Relaxed structures: Al4TiO8

In Al4TiO8, every Al atom was replaced by Sc, V or Ru. Each began in the structure of Al4TiO8, and the atoms and the lattice relaxed within its symmetry.

Sc4TiO8 (C2/m), relaxed in PBEsol:
{"group": "C2/m", "cell": {"a": 11.912, "b": 3.092, "c": 10.085, "beta": 122.75}, "sites": [["O", "4i", 0.0939, 0.5, 0.9786], ["O", "4i", 0.1105, 0, 0.2328], ["O", "4i", 0.1196, 0, 0.7204], ["O", "4i", 0.1459, 0.5, 0.4795], ["Sc", "4i", 0.0287, 0.5, 0.7442], ["Sc", "4i", 0.2352, 0, 0.632], ["Ti", "2a", 0, 0, 0]]}

V4TiO8 (C2/m), spin-polarized, not the ground state, relaxed in PBEsol:
{"group": "C2/m", "cell": {"a": 10.983, "b": 2.869, "c": 9.887, "beta": 119.36}, "sites": [["O", "4i", 0.0982, 0.5, 0.9631], ["O", "4i", 0.1166, 0, 0.7122], ["O", "4i", 0.1201, 0, 0.2364], ["O", "4i", 0.1387, 0.5, 0.476], ["Ti", "2a", 0, 0, 0], ["V", "4i", 0.0176, 0.5, 0.7391], ["V", "4i", 0.2368, 0, 0.6272]]}

Ru4TiO8 (C2/m), relaxed in PBEsol:
{"group": "C2/m", "cell": {"a": 12.741, "b": 2.786, "c": 10.502, "beta": 127.21}, "sites": [["O", "4i", 0.0446, 0, 0.2148], ["O", "4i", 0.0536, 0.5, 0.6517], ["O", "4i", 0.1297, 0.5, 0.067], ["O", "4i", 0.2026, 0, 0.5649], ["Ru", "4i", 0.1099, 0.5, 0.3792], ["Ru", "4i", 0.1879, 0, 0.7406], ["Ti", "2a", 0, 0, 0]]}

V4TiO8 (C2/m), held on the lattice of Al4TiO8, spin-polarized, relaxed in r2SCAN:
{"group": "C2/m", "cell": {"a": 11.724, "b": 2.935, "c": 9.248, "beta": 123.82}, "sites": [["O", "4i", 0.1007, 0.5, 0.9789], ["O", "4i", 0.111, 0, 0.2437], ["O", "4i", 0.1216, 0, 0.7156], ["O", "4i", 0.1437, 0.5, 0.484], ["Ti", "2a", 0, 0, 0], ["V", "4i", 0.0299, 0.5, 0.7354], ["V", "4i", 0.2425, 0, 0.638]]}

V4TiO8 (C2/m), held on the lattice of Al4TiO8, spin-polarized, relaxed in PBEsol:
{"group": "C2/m", "cell": {"a": 11.751, "b": 2.937, "c": 9.252, "beta": 123.75}, "sites": [["O", "4i", 0.0977, 0.5, 0.9715], ["O", "4i", 0.1191, 0, 0.2451], ["O", "4i", 0.1204, 0, 0.7131], ["O", "4i", 0.142, 0.5, 0.4803], ["Ti", "2a", 0, 0, 0], ["V", "4i", 0.0316, 0.5, 0.7348], ["V", "4i", 0.243, 0, 0.6377]]}
